Relaxed surfaces of CaLaCu3 (Cmcm)

Miller indices refer to the conventional cell with roughly a = 4.0 Å, b = 26.0 Å, c = 4.3 Å. A slab's termination, or an adsorbate's site, needn't be the most stable one. Unless it was free, the lattice is the bulk crystal's, which may come from another functional.

A (010) slab (2 Ca, 6 Cu and 2 La atoms), relaxed in r2SCAN:
10
Lattice="3.9766 0 0 0 4.2594 0 0 0 26.1671" pbc="T T F"
Ca 0 1.065 7.796
Cu 1.988 3.195 8.815
Cu 1.988 1.065 9.975
La 0 3.195 11.233
Cu 1.988 1.065 12.453
Cu 1.988 3.195 13.714
La 0 1.065 14.934
Cu 1.988 3.195 16.192
Cu 1.988 1.065 17.352
Ca 0 3.195 18.372

A (010) slab with H added as an adsorbate (4 Ca, 12 Cu, 1 H and 4 La atoms), relaxed in r2SCAN with the first 14 atoms held:
21
Lattice="3.9766 4.2594 0 -3.9766 4.2594 0 0 0 26.1671" pbc="T T F"
Ca 0 1.065 6.546
Ca 0 5.324 6.546
Cu -1.988 3.195 7.565
Cu 1.988 3.195 7.565
Cu -1.988 5.324 8.725
Cu 1.988 5.324 8.725
La 0 3.195 9.983
La 0 7.454 9.983
Cu -1.988 5.324 11.203
Cu 1.988 5.324 11.203
Cu -1.988 3.195 12.464
Cu 1.988 3.195 12.464
La 0 1.065 13.684
La 0 5.324 13.684
Cu -1.987 3.176 14.9
Cu 1.99 3.083 14.997
Cu 1.99 5.272 16.065
Cu -1.987 5.27 16.289
Ca -0.067 3.204 17.127
Ca 0.07 7.463 17.127
H -1.987 4.556 17.783

A (010) slab with H added as an adsorbate (4 Ca, 12 Cu, 1 H and 4 La atoms), relaxed in r2SCAN with the first 14 atoms held:
21
Lattice="3.9766 4.2594 0 -3.9766 4.2594 0 0 0 26.1671" pbc="T T F"
Ca 0 1.065 6.546
Ca 0 5.324 6.546
Cu -1.988 3.195 7.565
Cu 1.988 3.195 7.565
Cu -1.988 5.324 8.725
Cu 1.988 5.324 8.725
La 0 3.195 9.983
La 0 7.454 9.983
Cu -1.988 5.324 11.203
Cu 1.988 5.324 11.203
Cu -1.988 3.195 12.464
Cu 1.988 3.195 12.464
La 0 1.065 13.684
La 0 5.324 13.684
Cu -1.988 3.195 14.908
Cu 1.988 3.195 14.908
Cu -2.171 5.324 16.118
Cu 2.171 5.324 16.118
H 0 1.065 16.338
Ca 0 3.305 17.089
Ca 0 7.344 17.089
